Relaxed point defects in SnZrO3 (R-3)

Each is one defect in a periodic cell, named by the atoms that it adds and removes. Nearby atoms may have rearranged, and its site needn't be the most stable one. Unless it was free, the lattice is the bulk crystal's, which may come from another functional.

One Zr vacancy (O42Sn14Zr13, net moment 2 μB), relaxed in r2SCAN:
69
Lattice="-2.7186 -7.848 7.1188 -8.1559 -1.5696 -7.1188 -5.4373 -15.6961 -7.1188" pbc="T T T"
Sn -13.526 -20.482 -9.224
Sn -10.841 -15.599 -9.224
O -12.621 -18.951 -8.402
O -12.62 -15.581 -8.402
O -10.022 -17.236 -8.268
O -7.314 -15.693 -8.24
O -9.923 -14.05 -8.232
O -10.044 -10.982 -8.125
O -9.936 -7.916 -8.125
Zr -8.244 -17.288 -7.152
Zr -11.196 -18.638 -7.051
Zr -8.114 -14.1 -7.132
Zr -10.959 -12.579 -7.068
Zr -8.094 -7.91 -7.068
Zr -8.2 -4.686 -7.132
O -9.153 -18.774 -6.076
O -6.42 -17.293 -6.052
O -6.329 -14.047 -6.052
O -6.245 -10.939 -6.076
O -14.522 -22.081 -6.017
O -11.798 -20.381 -5.968
O -8.958 -15.662 -6.017
O -11.793 -14.154 -5.968
O -9.074 -12.609 -6.016
O -6.314 -7.845 -5.968
O -9.011 -6.262 -6.016
O -6.424 -4.636 -6.017
O -9.056 -9.384 -5.931
O -11.592 -17.171 -5.819
Sn -5.437 -15.696 -5.002
Sn -8.055 -11.027 -4.974
Sn -13.6 -20.557 -4.872
Sn -10.739 -15.626 -4.872
Sn -5.565 -6.196 -4.872
Sn -10.884 -18.755 -2.088
Sn -8.256 -14.146 -2.106
Sn -5.363 -9.45 -2.088
Sn -2.784 -4.757 -2.088
O -7.383 -15.696 -1.283
O -9.926 -20.418 -1.123
O -7.197 -18.804 -1.149
O -10.057 -14.126 -1.113
O -7.249 -12.618 -1.149
O -9.938 -11.045 -1.121
O -7.283 -9.448 -1.123
O -9.934 -7.793 -1.121
O -7.206 -6.355 -1.113
O -1.822 -3.096 -1.123
O -9.897 -17.231 -1.015
O -4.537 -11.066 -1.015
O -4.488 -7.786 -1.007
O -4.596 -4.665 -1.015
Zr -8.131 -20.318 -0.034
Zr -8.093 -11.052 -0.034
Zr -8.154 -7.898 -0.013
Zr -7.824 -17.086 0.067
Zr -5.447 -12.934 0.067
Zr -2.719 -7.848 0.115
Zr -5.414 -6.194 0.051
O -6.351 -11.097 1.043
O -9 -9.47 1.067
O -6.383 -7.812 1.102
O -3.599 -9.439 1.188
O -3.657 -6.29 1.188
O -6.356 -17.477 1.3
O -6.52 -14.01 1.3
Sn -5.522 -9.485 2.144
Sn -2.735 -4.601 2.144
Sn -2.719 -7.848 4.94
